Relaxed structures: Fm-3m KCl(100) on Pmn21 AgCu2PS4(010)

7 cells of KCl(100) on 3 of AgCu2PS4(010), with [013] along [101]; the film is strained by +3.7% and −1.1% in the plane and −0.1% along its normal. The learned potential PET-MAD placed the film on the substrate, for up to three pairs of terminations. DFT then relaxed up to 6 Å on each side of the interface, with the rest of the substrate held and the rest of the film rigid, and the same atoms of each slab alone.

The interface (18 Ag, 42 Cl, 36 Cu, 42 K, 18 P and 72 S atoms), relaxed in r2SCAN+rVV10:
228
Lattice="6.148 7.5813 0 -12.296 7.5813 0 0 0 50.4" pbc="T T F"
S -0.814 2.127 7.597
S -6.961 5.477 7.609
S -0.813 5.477 7.609
S -6.962 9.708 7.597
S -0.814 9.708 7.597
S -6.961 13.058 7.609
S -4.133 3.796 8.104
S 2.015 3.796 8.104
S -4.133 11.377 8.104
Cu -2.884 1.991 8.396
Cu -9.034 5.6 8.4
Cu -2.886 5.6 8.4
Cu 3.262 5.6 8.4
Cu -9.032 9.573 8.396
Cu -2.884 9.573 8.396
P -0.052 3.799 8.504
P -6.2 11.38 8.504
P -0.052 11.38 8.504
Ag -6.213 7.596 8.838
Ag -0.065 7.596 8.838
Ag 6.083 7.596 8.838
S -9.833 7.587 9.02
S -3.685 7.587 9.02
S 2.463 7.587 9.02
Ag -3.074 3.795 10.573
S -0.529 3.791 10.565
Ag 3.074 3.795 10.573
S -6.677 11.373 10.565
Ag -3.074 11.376 10.573
S -0.529 11.373 10.565
P -9.245 7.584 11.015
P -3.097 7.584 11.015
P 3.051 7.584 11.015
S -7.184 7.581 11.209
S -1.036 7.581 11.209
S 5.112 7.581 11.209
Cu 0.013 1.934 11.738
Cu -6.141 5.644 11.743
Cu 0.007 5.644 11.743
Cu -6.135 9.515 11.738
Cu 0.013 9.515 11.738
Cu -6.141 13.225 11.743
S -3.873 5.887 11.912
S 2.275 5.887 11.912
S -10.017 9.283 11.912
S -3.869 9.283 11.912
S 2.279 9.283 11.912
S -3.873 13.468 11.912
S -0.786 2.115 13.904
S -6.934 5.466 13.904
S -0.786 5.466 13.904
S -6.934 9.696 13.904
S -0.786 9.696 13.904
S -6.934 13.047 13.904
Cu -9.191 5.706 14.048
Cu -3.043 5.706 14.048
Cu 3.105 5.706 14.048
Cu -9.191 9.456 14.048
Cu -3.043 9.456 14.048
Cu 3.105 9.456 14.048
S -4.114 3.791 14.641
S 2.034 3.791 14.641
S -4.114 11.372 14.641
P -0.024 3.791 14.849
P -6.172 11.372 14.849
P -0.024 11.372 14.849
Ag -12.283 7.581 15.094
Ag -6.135 7.581 15.094
Ag 0.013 7.581 15.094
S -9.785 7.581 15.195
S -3.637 7.581 15.195
S 2.511 7.581 15.195
S -0.563 3.791 16.85
S -6.711 11.372 16.85
S -0.563 11.372 16.85
Ag -3.061 3.791 16.951
Ag -9.209 11.372 16.951
Ag -3.062 11.372 16.951
P -9.246 7.581 17.197
P -3.098 7.581 17.197
P 3.05 7.581 17.197
S -7.188 7.581 17.404
S -1.04 7.581 17.404
S 5.108 7.581 17.404
Cu 0.031 1.916 17.998
Cu -6.117 5.666 17.998
Cu 0.031 5.666 17.998
Cu -6.117 9.497 17.998
Cu 0.031 9.497 17.998
Cu -6.117 13.247 17.998
S -3.86 5.906 18.142
S 2.288 5.906 18.142
S -10.008 9.257 18.142
S -3.86 9.257 18.142
S 2.288 9.257 18.142
S -3.86 13.487 18.142
S -6.915 5.484 20.145
S -0.774 9.664 20.146
S -6.93 13.069 20.142
S -0.772 2.091 20.16
S -0.77 5.479 20.162
S -6.913 9.675 20.161
Cu -3.028 1.876 20.28
Cu -9.176 5.707 20.284
Cu -3.032 5.697 20.284
Cu 3.109 5.716 20.286
Cu -3.045 9.442 20.294
Cu -9.171 9.47 20.284
S 2.041 3.793 20.842
S -4.105 11.374 20.834
S -4.091 3.785 20.877
P -0.002 11.362 21.045
P -0.015 3.776 21.094
P -6.16 11.388 21.064
Ag -12.252 7.581 21.446
S -9.727 7.591 21.409
S 2.523 7.589 21.403
Ag -6.107 7.579 21.453
S -3.556 7.567 21.46
Ag -0.028 7.568 21.501
S -0.579 11.352 23.044
S -0.568 3.797 23.101
S -6.731 11.403 23.07
Ag -3.073 3.788 23.24
Ag -9.238 11.3 23.167
Ag -3.068 11.412 23.165
P 3.041 7.582 23.431
P -9.288 7.586 23.453
P -3.143 7.595 23.521
Cu -5.95 5.773 23.629
Cu 0.185 5.821 23.69
Cu 0.185 9.348 23.657
Cu -6.003 9.374 23.655
S 5.104 7.689 23.765
Cu -6.04 13.409 23.814
S -7.201 7.556 23.86
S -1.074 7.591 23.997
S 2.322 5.88 24.312
S -3.892 9.315 24.337
S -3.881 13.485 24.347
Cu 0.063 2.004 24.36
S -3.883 5.903 24.423
S -9.997 9.239 24.402
S 2.279 9.238 24.381
Cl -0.157 2.558 26.645
Cl -6.875 13.206 27.043
Cl -4.434 3.537 27.189
K 2.725 4.058 27.166
K -1.871 5.247 27.183
K -6.102 6.278 27.249
K -10.362 7.26 27.233
K 3.477 8.262 27.196
Cl -7.796 8.992 27.348
K -0.855 9.401 27.256
K -5.131 10.509 27.31
Cl -2.493 12.098 27.283
Cl 0.823 6.691 27.374
Cl -3.477 7.849 27.501
K 0.024 2.433 30.324
K -4.375 3.503 30.311
Cl 2.656 4.029 30.279
Cl -1.713 5.063 30.322
Cl -10.534 7.332 30.305
Cl 3.584 8.354 30.285
K -6.98 13.219 30.284
Cl -6.114 6.208 30.364
K 0.896 6.747 30.385
K -3.466 7.819 30.447
K -7.842 8.911 30.381
Cl -0.827 9.443 30.372
Cl -5.227 10.571 30.38
K -2.569 12.145 30.355
Cl 0.039 2.408 33.457
Cl -4.352 3.491 33.457
K 2.674 4.032 33.457
K -1.717 5.115 33.457
K -6.109 6.198 33.457
Cl 0.917 6.74 33.457
K -10.5 7.281 33.457
Cl -3.474 7.823 33.457
K 3.552 8.364 33.457
Cl -7.865 8.906 33.457
K -0.839 9.447 33.457
K -5.231 10.53 33.457
Cl -2.596 12.155 33.457
Cl -6.987 13.238 33.457
K 0.039 2.408 36.576
K -4.352 3.491 36.576
Cl 2.674 4.032 36.576
Cl -1.717 5.115 36.576
Cl -6.109 6.198 36.576
K 0.917 6.74 36.576
Cl -10.5 7.281 36.576
K -3.474 7.823 36.576
Cl 3.552 8.364 36.576
K -7.865 8.906 36.576
Cl -0.839 9.447 36.576
Cl -5.231 10.53 36.576
K -2.596 12.155 36.576
K -6.987 13.238 36.576
Cl 0.043 2.414 39.693
Cl -4.349 3.498 39.693
K 2.681 4.039 39.694
K -1.711 5.122 39.694
K -6.102 6.205 39.694
Cl 0.921 6.747 39.693
K -10.494 7.288 39.694
Cl -3.47 7.83 39.693
K 3.559 8.371 39.694
Cl -7.862 8.913 39.693
K -0.833 9.454 39.694
K -5.224 10.537 39.694
Cl -2.592 12.162 39.693
Cl -6.984 13.245 39.693
K 0.038 2.414 42.777
K -4.354 3.497 42.777
Cl 2.672 4.039 42.804
Cl -1.719 5.122 42.804
Cl -6.111 6.205 42.804
K 0.916 6.746 42.777
Cl -10.502 7.288 42.804
K -3.475 7.829 42.777
Cl 3.551 8.371 42.804
K -7.867 8.912 42.777
Cl -0.841 9.454 42.804
Cl -5.232 10.538 42.804
K -2.597 12.161 42.777
K -6.989 13.244 42.777

The strained slab of Fm-3m KCl(100) alone (42 Cl and 42 K atoms), relaxed in r2SCAN+rVV10:
84
Lattice="6.148 7.5813 0 -12.296 7.5813 0 0 0 28.8" pbc="T T F"
Cl 0.036 2.407 6.623
Cl -4.348 3.486 6.618
K 2.679 4.022 6.644
K -1.717 5.116 6.641
K -6.108 6.196 6.646
Cl 0.915 6.736 6.62
K -10.503 7.277 6.643
Cl -3.476 7.825 6.607
K 3.548 8.36 6.643
Cl -7.871 8.905 6.623
K -0.836 9.442 6.638
K -5.231 10.52 6.646
Cl -2.596 12.152 6.62
Cl -6.989 13.234 6.617
K 0.034 2.407 9.73
K -4.346 3.476 9.727
Cl 2.667 4.032 9.731
Cl -1.723 5.117 9.732
Cl -6.109 6.194 9.731
K 0.912 6.739 9.726
Cl -10.504 7.276 9.732
K -3.475 7.822 9.72
Cl 3.546 8.367 9.731
K -7.866 8.902 9.726
Cl -0.842 9.448 9.726
Cl -5.236 10.529 9.732
K -2.597 12.153 9.727
K -6.99 13.234 9.725
Cl 0.037 2.401 12.845
Cl -4.354 3.485 12.845
K 2.672 4.026 12.845
K -1.72 5.109 12.845
K -6.111 6.192 12.845
Cl 0.915 6.734 12.845
K -10.502 7.275 12.845
Cl -3.476 7.817 12.845
K 3.55 8.358 12.845
Cl -7.867 8.9 12.845
K -0.841 9.441 12.845
K -5.233 10.524 12.845
Cl -2.598 12.149 12.845
Cl -6.989 13.232 12.845
K 0.037 2.401 15.964
K -4.354 3.485 15.964
Cl 2.672 4.026 15.964
Cl -1.72 5.109 15.964
Cl -6.111 6.192 15.964
K 0.915 6.734 15.964
Cl -10.502 7.275 15.964
K -3.476 7.817 15.964
Cl 3.55 8.358 15.964
K -7.867 8.9 15.964
Cl -0.841 9.441 15.964
Cl -5.233 10.524 15.964
K -2.598 12.149 15.964
K -6.989 13.232 15.964
Cl 0.041 2.408 19.081
Cl -4.351 3.491 19.081
K 2.678 4.032 19.082
K -1.713 5.115 19.082
K -6.104 6.199 19.082
Cl 0.919 6.741 19.081
K -10.496 7.282 19.082
Cl -3.472 7.824 19.081
K 3.557 8.365 19.082
Cl -7.864 8.907 19.081
K -0.835 9.448 19.082
K -5.226 10.531 19.082
Cl -2.594 12.156 19.081
Cl -6.986 13.239 19.081
K 0.036 2.408 22.165
K -4.356 3.49 22.165
Cl 2.67 4.033 22.193
Cl -1.721 5.116 22.193
Cl -6.112 6.199 22.193
K 0.914 6.74 22.165
Cl -10.504 7.282 22.193
K -3.477 7.823 22.165
Cl 3.549 8.365 22.193
K -7.869 8.906 22.165
Cl -0.843 9.448 22.193
Cl -5.234 10.531 22.193
K -2.599 12.155 22.165
K -6.991 13.238 22.165
